Relaxed structures: GeSe on In2Se3-tet

In the stack, the two sheets are strained by up to about 3% to share a cell.

The stack (Ge20In24Se56), relaxed in r2SCAN+rVV10:
100
Lattice="11.9926 0 0 -0.0868 14.2846 0 0 0 26.7082" pbc="T T F"
Se 1.973 3.567 7.018
Se 5.974 3.564 7.022
Se 9.97 3.565 7.024
Se 3.954 7.137 7.02
Se 7.949 7.135 7.02
Se 11.947 7.135 7.022
Se 1.93 10.706 7.02
Se 5.929 10.704 7.018
Se 9.928 10.709 7.018
Se 3.91 14.278 7.018
Se 7.907 14.278 7.018
Se 11.904 14.278 7.026
In 1.997 1.206 8.32
In 5.994 1.201 8.323
In 9.985 1.203 8.323
In -0.027 4.775 8.327
In 3.97 4.776 8.32
In 7.968 4.776 8.326
In 1.952 8.345 8.324
In 5.95 8.345 8.326
In 9.943 8.348 8.321
In -0.07 11.914 8.326
In 3.927 11.916 8.319
In 7.925 11.915 8.321
Se -0.012 2.39 9.998
Se 3.989 2.389 9.992
Se 7.979 2.388 10.004
Se 1.964 5.962 9.997
Se 5.96 5.963 10.001
Se 9.962 5.963 10
Se -0.057 9.53 9.998
Se 3.942 9.534 9.997
Se 7.941 9.532 9.997
Se 1.92 13.103 9.998
Se 5.92 13.1 9.991
Se 9.915 13.099 10.001
In 3.986 2.361 12.506
In 7.969 2.355 12.52
In 11.972 2.366 12.512
In 1.961 5.937 12.511
In 5.959 5.931 12.516
In 9.95 5.938 12.516
In 3.94 9.497 12.511
In 7.935 9.499 12.513
In 11.922 9.5 12.514
In 1.917 13.068 12.511
In 5.92 13.069 12.505
In 9.898 13.063 12.517
Se 4.007 0.004 13.726
Se 11.989 0.003 13.729
Se 1.986 3.581 13.731
Se 5.971 3.581 13.747
Se 9.97 3.582 13.739
Se -0.039 7.149 13.746
Se 3.953 7.154 13.744
Se 7.952 7.151 13.748
Se 1.932 10.717 13.735
Se 5.936 10.715 13.737
Se 7.992 0 13.752
Se 9.93 10.713 13.756
Ge 6.048 0.022 17.096
Ge 3.636 2.855 17.092
Ge 1.242 5.708 17.078
Ge 7.254 5.713 17.101
Ge 4.833 8.573 17.073
Ge 10.824 8.582 17.076
Ge 2.429 11.452 17.098
Ge 8.39 11.459 17.084
Ge 0.114 0.04 17.177
Se 9.553 0.331 17.234
Ge 9.68 2.882 17.179
Se 4.712 6.028 17.238
Se 10.692 6.03 17.213
Se 2.29 8.899 17.197
Se 8.28 8.909 17.206
Se 11.872 11.767 17.19
Se 3.502 0.321 17.288
Se 1.091 3.165 17.259
Se 7.13 3.171 17.257
Se 5.845 11.766 17.257
Se 1.706 6.043 19.542
Se 5.284 8.901 19.544
Se 11.283 8.898 19.542
Se 6.543 0.33 19.561
Se 4.117 3.186 19.555
Se 7.71 6.048 19.567
Se 2.857 11.748 19.588
Se 8.872 11.755 19.55
Ge 9.083 0.011 19.701
Se 0.532 0.323 19.666
Ge 0.667 2.872 19.744
Ge 6.658 2.869 19.723
Se 10.114 3.188 19.654
Ge 4.247 5.725 19.711
Ge 10.251 5.733 19.704
Ge 1.831 8.586 19.672
Ge 7.823 8.59 19.684
Ge 5.396 11.443 19.729
Ge 11.414 11.443 19.661
Ge 3.074 0.008 19.759
